Relaxed surfaces of Zr6RhBi2 (P-62m)

Miller indices refer to the conventional cell with roughly a = 8.0 Å, c = 3.7 Å. A slab's termination, or an adsorbate's site, needn't be the most stable one. Unless it was free, the lattice is the bulk crystal's, which may come from another functional.

A (11-20) slab (6 Bi, 3 Rh and 18 Zr atoms), relaxed in r2SCAN with the first 9 atoms held:
27
Lattice="3.6844 0 0 0 13.8209 0 0 0 25.8985" pbc="T T F"
Zr 1.842 6.91 11.49
Zr 0 4.149 11.842
Zr 0 9.671 11.842
Zr 0 0 12.634
Bi 1.842 2.303 13.436
Rh 0 6.91 13.436
Bi 1.842 11.517 13.436
Zr 1.842 5.225 14.409
Zr 1.842 8.596 14.409
Zr 1.842 0 7.547
Zr 0 2.555 8.107
Zr 0 11.266 8.107
Zr 0 6.91 9.112
Bi 1.842 4.599 9.337
Bi 1.842 9.222 9.337
Rh 0 0 9.403
Zr 1.842 1.708 10.474
Zr 1.842 12.113 10.474
Zr 1.842 0 15.484
Zr 0 2.762 15.815
Zr 0 11.059 15.815
Zr 0 6.91 16.468
Rh 0 0 17.544
Bi 1.842 4.666 17.52
Bi 1.842 9.155 17.52
Zr 1.842 1.726 18.208
Zr 1.842 12.094 18.208

A (10-10) slab (4 Bi, 2 Rh and 12 Zr atoms), relaxed in r2SCAN:
18
Lattice="3.6844 0 0 0 7.9795 0 0 0 27.4324" pbc="T T F"
Bi 1.842 0.143 7.854
Zr 0 5.737 7.867
Zr 1.842 3.092 8.587
Rh 0 3.866 10.21
Zr 0 0.704 10.299
Zr 1.842 5.968 10.267
Zr 1.842 2.943 11.912
Bi 1.842 7.931 12.617
Zr 0 5.521 12.978
Zr 0 1.531 14.454
Bi 1.842 3.941 14.816
Zr 1.842 6.932 15.521
Zr 0 4.694 17.134
Zr 1.842 1.978 17.165
Rh 0 7.856 17.223
Zr 1.842 7.082 18.845
Zr 0 1.747 19.566
Bi 1.842 4.133 19.578

A (21-30) slab (8 Bi, 4 Rh and 24 Zr atoms), relaxed in r2SCAN with the first 12 atoms held:
36
Lattice="3.6844 0 0 0 21.1117 0 0 0 26.1968" pbc="T T F"
Zr 0 19.607 11.155
Bi 1.842 6.032 11.328
Rh 0 1.508 12.199
Zr 0 11.458 12.724
Zr 0 15.682 12.718
Zr 1.842 3.347 12.836
Zr 1.842 8.68 12.9
Bi 1.842 18.096 13.07
Zr 1.842 0.037 13.473
Zr 0 6.035 13.767
Bi 1.842 13.572 13.94
Rh 0 9.048 14.811
Zr 1.842 15.163 7.596
Zr 0 17.65 7.799
Bi 1.842 19.84 8.682
Zr 0 12.505 8.872
Rh 0 15.036 9.4
Zr 1.842 17.005 10.215
Zr 1.842 1.253 10.324
Zr 0 3.873 10.361
Bi 1.842 10.574 10.355
Zr 0 8.249 10.562
Zr 1.842 13.636 10.96
Zr 0 2.124 15.188
Zr 0 19.017 15.32
Zr 1.842 10.96 15.483
Zr 1.842 16.243 15.524
Bi 1.842 4.551 15.784
Zr 1.842 7.7 16.081
Zr 0 13.6 16.396
Bi 1.842 0.104 16.621
Rh 0 16.66 17.536
Zr 0 9.903 17.646
Zr 1.842 18.483 17.864
Bi 1.842 12.157 18.48
Zr 1.842 15.134 18.552

A (11-21) slab (8 Bi, 4 Rh and 24 Zr atoms), relaxed in r2SCAN with the first 18 atoms held:
36
Lattice="8.789 0 0 -2.0777 8.5399 0 0 0 24.5068" pbc="T T F"
Bi 5.939 0.101 10.207
Bi -1.305 5.795 10.207
Zr 5.983 3.145 10.479
Zr 1.642 6.557 10.479
Zr 3.2 1.345 10.867
Zr 0.55 3.427 10.867
Zr 0.097 0.124 11.016
Rh 3.089 3.931 11.56
Zr 4.745 6.037 11.593
Bi 7.484 2.067 12.914
Bi 0.239 7.76 12.914
Zr 7.528 5.111 13.185
Zr 3.186 8.523 13.185
Zr 4.745 3.31 13.574
Zr 2.094 5.393 13.574
Zr 1.642 2.089 13.723
Rh 4.634 5.896 14.267
Zr 6.289 8.003 14.3
Bi 5.945 3.74 7.293
Bi 2.229 6.661 7.293
Zr 4.43 1.174 7.978
Zr 0.093 4.582 7.978
Zr 7.881 1.536 8.321
Zr -0.371 8.021 8.321
Zr 5.237 6.664 8.427
Rh 1.586 2.018 8.818
Zr 3.274 4.167 8.919
Zr 6.691 1.859 15.715
Zr 0.225 6.94 15.715
Bi 3.816 1.106 16.097
Bi 0.172 3.969 16.097
Zr 3.147 4.005 16.149
Zr 6.184 5.1 16.114
Zr 3.493 7.215 16.114
Zr 0.88 1.12 16.724
Rh 6.071 7.725 16.782
